Relaxed point defects in Sc2ZnN (Cmcm)

Each is one defect in a periodic cell, named by the atoms that it adds and removes. Nearby atoms may have rearranged, and its site needn't be the most stable one. Unless it was free, the lattice is the bulk crystal's, which may come from another functional.

O in place of one N atom (N11OSc24Zn12), relaxed in r2SCAN:
48
Lattice="3.1809 0 -8.8987 9.5428 0 0 -1.5905 -8.5085 4.4494" pbc="T T T"
Zn 4.795 -0.663 -7.789
Zn 7.956 -0.673 -7.785
Zn 11.12 -0.663 -7.779
Sc 6.365 -4.943 -5.563
Sc 9.551 -4.94 -5.558
N 4.77 -3.417 -5.57
N 7.958 -3.417 -5.561
N 11.146 -3.412 -5.567
Sc 3.187 -1.824 -5.577
Sc 6.37 -1.841 -5.566
Sc 9.544 -1.834 -5.564
Sc 3.186 -4.926 -5.542
Sc 1.595 -6.673 -3.335
Sc 4.78 -6.67 -3.341
Sc 7.954 -6.67 -3.33
N 3.186 -5.086 -3.344
N 6.368 -5.09 -3.335
N 9.549 -5.085 -3.327
Sc 1.596 -3.559 -3.335
Sc 4.779 -3.566 -3.335
Sc 7.956 -3.566 -3.335
Zn 1.594 -0.664 -3.335
Zn 4.779 -0.677 -3.338
Zn 7.956 -0.677 -3.333
Zn 3.209 -7.835 -1.113
Zn 6.351 -7.838 -1.11
Zn 9.54 -7.815 -1.099
Sc 3.184 -4.94 -1.113
Sc 6.369 -4.943 -1.108
Sc 9.549 -4.926 -1.128
N 1.589 -3.413 -1.103
N 4.777 -3.418 -1.11
N 7.965 -3.417 -1.1
Sc 3.19 -1.834 -1.108
Sc 6.365 -1.84 -1.103
Sc 9.547 -1.824 -1.093
Sc 1.62 -6.692 1.111
Sc 4.777 -6.675 1.115
Sc 7.932 -6.691 1.117
O 0.006 -5.079 1.114
N 3.171 -5.099 1.112
N 6.382 -5.1 1.117
Sc 4.777 -3.572 1.114
Sc 1.609 -3.545 1.113
Sc 7.946 -3.545 1.116
Zn 0.012 -7.815 3.327
Zn 3.2 -7.839 3.338
Zn 6.346 -7.834 3.341

One interstitial He atom (HeN4Sc8Zn4), relaxed in r2SCAN with the lattice free:
17
Lattice="-3.2161 -0.002 -4.4432 -3.2165 -0.0004 4.4436 4.8277 8.5979 0.0012" pbc="T T T"
N -1.61 3.358 -3.382
Sc -0.06 4.884 -3.385
Sc -1.606 6.683 -1.279
Zn -4.825 0.635 -1.162
Zn -1.608 0.636 -1.159
Sc -1.606 3.555 -1.153
N 0.001 5.086 -1.165
Sc 1.61 6.682 -1.051
He -1.606 5.964 0.875
Sc -3.209 1.843 1.059
Sc -0.001 1.776 1.06
N -1.601 3.409 1.058
Sc 0.061 4.872 1.058
Zn 0.158 7.951 1.062
Zn 3.067 7.952 1.063
Sc -1.606 3.564 3.269
N -0.003 5.087 3.278

One interstitial C atom (CN18Sc36Zn18), relaxed in r2SCAN with the lattice free:
73
Lattice="9.5429 0 0 -4.7715 -8.509 0 0 0 -13.3907" pbc="T T T"
Sc -1.561 -6.672 -12.257
Sc 1.581 -6.672 -12.257
Sc 4.781 -6.675 -12.321
N 0.01 -5.096 -12.271
Sc -1.585 -3.581 -12.284
Sc 1.605 -3.581 -12.284
Sc 4.781 -3.566 -12.258
Zn 1.675 -0.687 -12.254
Zn 4.781 -0.671 -12.261
Zn 7.888 -0.687 -12.254
N 3.176 -5.085 -12.245
N 6.387 -5.085 -12.245
Sc 0.01 -1.829 -10.062
Zn -3.162 -7.841 -10.034
Zn 0.01 -7.834 -10.038
Zn 3.181 -7.841 -10.034
Sc 0.01 -4.932 -10.037
Sc 3.19 -4.939 -10.037
Sc 6.372 -4.939 -10.037
N -1.58 -3.421 -10.04
N 1.6 -3.421 -10.04
N 4.781 -3.413 -10.041
Sc 3.186 -1.835 -10.028
Sc 6.376 -1.835 -10.028
Sc -1.58 -6.675 -7.81
Sc 1.6 -6.675 -7.81
Sc 4.781 -6.677 -7.81
N 0.01 -5.094 -7.81
N 3.188 -5.089 -7.81
N 6.375 -5.089 -7.81
Sc -1.578 -3.566 -7.81
Sc 1.597 -3.566 -7.81
Sc 4.781 -3.573 -7.81
Zn 1.591 -0.675 -7.81
Zn 4.781 -0.674 -7.81
Zn 7.971 -0.675 -7.81
Zn -3.162 -7.841 -5.587
Zn 0.01 -7.834 -5.582
Zn 3.181 -7.841 -5.587
Sc 0.01 -4.932 -5.584
Sc 3.19 -4.939 -5.584
Sc 6.372 -4.939 -5.584
N -1.58 -3.421 -5.58
N 1.6 -3.421 -5.58
N 4.781 -3.413 -5.579
Sc 0.01 -1.829 -5.558
Sc 3.186 -1.835 -5.593
Sc 6.376 -1.835 -5.593
Sc -1.561 -6.672 -3.363
Sc 1.581 -6.672 -3.363
N 3.176 -5.085 -3.375
N 6.387 -5.085 -3.375
Sc 4.781 -3.566 -3.363
Zn 1.675 -0.687 -3.367
Zn 4.781 -0.671 -3.359
Zn 7.888 -0.687 -3.367
Sc 4.781 -6.675 -3.299
N 0.01 -5.096 -3.349
Sc -1.585 -3.581 -3.337
Sc 1.605 -3.581 -3.337
Zn -3.119 -7.889 -1.115
Zn 3.139 -7.889 -1.115
Zn 0.01 -7.831 -1.115
C 4.781 -6.608 -1.115
Sc 3.254 -4.977 -1.115
Sc 6.309 -4.977 -1.115
Sc 0.01 -4.946 -1.115
N -1.569 -3.413 -1.115
N 1.589 -3.413 -1.115
N 4.781 -3.392 -1.115
Sc 0.01 -1.828 -1.115
Sc 3.189 -1.829 -1.115
Sc 6.373 -1.829 -1.115

One interstitial B atom (BN18Sc36Zn18), relaxed in r2SCAN with the lattice free:
73
Lattice="9.5534 0 0 -4.7767 -8.5154 0 0 0 -13.4106" pbc="T T T"
Sc -1.612 -6.693 -12.262
Sc 1.589 -6.675 -12.291
Sc 4.741 -6.675 -12.291
N 0.008 -5.093 -12.27
N 3.165 -5.102 -12.316
N 6.322 -5.093 -12.27
Sc -1.612 -3.603 -12.304
Sc 1.568 -3.584 -12.325
Sc 4.762 -3.584 -12.325
Zn 1.448 -0.7 -12.298
Zn 4.882 -0.7 -12.298
Zn 7.942 -0.691 -12.307
Zn -3.251 -7.852 -10.062
Zn 0.028 -7.852 -10.062
Zn 3.165 -7.844 -10.082
Sc -0.012 -4.942 -10.069
Sc 3.165 -4.932 -10.076
Sc 6.343 -4.942 -10.069
N -1.612 -3.418 -10.075
N 1.576 -3.419 -10.079
N 4.754 -3.419 -10.079
Sc -0.021 -1.847 -10.056
Sc 3.165 -1.821 -10.109
Sc 6.351 -1.847 -10.056
Sc -1.612 -6.689 -7.846
Sc 1.576 -6.677 -7.846
Sc 4.755 -6.677 -7.846
N -0.017 -5.097 -7.846
N 3.165 -5.093 -7.846
N 6.347 -5.097 -7.846
Sc -1.612 -3.579 -7.846
Sc 1.577 -3.569 -7.846
Sc 4.753 -3.569 -7.846
Zn 1.581 -0.68 -7.846
Zn 4.75 -0.68 -7.846
Zn 7.942 -0.673 -7.846
Zn -3.251 -7.852 -5.631
Zn 0.028 -7.852 -5.631
Zn 3.165 -7.844 -5.611
Sc -0.012 -4.942 -5.624
Sc 3.165 -4.932 -5.617
Sc 6.343 -4.942 -5.624
N -1.612 -3.418 -5.618
N 1.576 -3.419 -5.614
N 4.754 -3.419 -5.614
Sc -0.021 -1.847 -5.637
Sc 3.165 -1.821 -5.584
Sc 6.351 -1.847 -5.637
Sc -1.612 -6.693 -3.43
Sc 1.589 -6.675 -3.401
Sc 4.741 -6.675 -3.401
N 0.008 -5.093 -3.423
N 3.165 -5.102 -3.377
N 6.322 -5.093 -3.423
Sc -1.612 -3.603 -3.388
Sc 1.568 -3.584 -3.368
Sc 4.762 -3.584 -3.368
Zn 1.448 -0.7 -3.395
Zn 4.882 -0.7 -3.395
Zn 7.942 -0.691 -3.386
Zn -3.374 -7.92 -1.141
Zn 0.151 -7.92 -1.141
Zn 3.165 -7.865 -1.141
B -1.612 -6.757 -1.141
Sc -0.073 -5.001 -1.141
Sc 6.403 -5.001 -1.141
Sc 3.165 -4.932 -1.141
N -1.612 -3.423 -1.141
N 1.589 -3.424 -1.141
N 4.741 -3.424 -1.141
Sc -0.034 -1.875 -1.141
Sc 6.364 -1.875 -1.141
Sc 3.165 -1.772 -1.141

One interstitial Ni atom (N18NiSc36Zn18), relaxed in r2SCAN with the lattice free:
73
Lattice="9.5677 0 0 -4.7838 -8.5364 0 0 0 -13.3714" pbc="T T T"
Sc 4.764 -6.708 -12.278
Sc -1.597 -6.597 -12.278
Sc 1.556 -6.597 -12.278
N 3.168 -5.074 -12.278
N 6.36 -5.074 -12.278
N -0.02 -5.04 -12.278
Sc 4.764 -3.555 -12.278
Sc -1.587 -3.506 -12.278
Sc 1.547 -3.506 -12.278
Ni -0.02 -1.049 -12.278
Zn 2.231 -0.667 -12.278
Zn 7.296 -0.667 -12.278
Zn 4.764 -0.608 -12.278
Zn -3.227 -7.897 -10.075
Zn -0.02 -7.857 -10.066
Zn 3.187 -7.897 -10.075
Sc 3.171 -4.961 -10.059
Sc 6.356 -4.961 -10.059
Sc -0.02 -4.954 -10.04
N -1.623 -3.441 -10.018
N 1.583 -3.441 -10.018
N 4.764 -3.431 -10.04
Sc -0.02 -1.894 -9.951
Sc 3.184 -1.875 -9.945
Sc 6.343 -1.875 -9.945
Sc -1.61 -6.728 -7.835
Sc 1.57 -6.728 -7.835
Sc 4.764 -6.728 -7.837
N 3.17 -5.156 -7.824
N 6.357 -5.156 -7.824
N -0.02 -5.148 -7.816
Sc -1.621 -3.626 -7.803
Sc 1.58 -3.626 -7.803
Sc 4.764 -3.629 -7.807
Zn 1.577 -0.697 -7.798
Zn 4.764 -0.702 -7.799
Zn 7.95 -0.697 -7.798
Zn -3.219 -7.889 -5.593
Zn -0.02 -7.891 -5.593
Zn 3.178 -7.889 -5.593
Sc -0.02 -5 -5.593
Sc 3.173 -5 -5.593
Sc 6.354 -5 -5.593
N -1.618 -3.471 -5.593
N 1.577 -3.471 -5.593
N 4.764 -3.465 -5.593
Sc -0.02 -1.881 -5.593
Sc 3.168 -1.88 -5.593
Sc 6.36 -1.88 -5.593
Sc -1.61 -6.728 -3.351
Sc 1.57 -6.728 -3.351
N 3.17 -5.156 -3.361
N 6.357 -5.156 -3.361
N -0.02 -5.148 -3.369
Sc -1.621 -3.626 -3.382
Sc 1.58 -3.626 -3.382
Sc 4.764 -3.629 -3.378
Zn 1.577 -0.697 -3.387
Zn 4.764 -0.702 -3.386
Zn 7.95 -0.697 -3.387
Sc 4.764 -6.728 -3.349
N -1.623 -3.441 -1.167
N 1.583 -3.441 -1.167
Sc -0.02 -1.894 -1.235
Sc 3.184 -1.875 -1.241
Sc 6.343 -1.875 -1.241
Zn -3.227 -7.897 -1.11
Zn -0.02 -7.857 -1.12
Zn 3.187 -7.897 -1.11
Sc -0.02 -4.954 -1.145
Sc 3.171 -4.961 -1.127
Sc 6.356 -4.961 -1.127
N 4.764 -3.431 -1.146
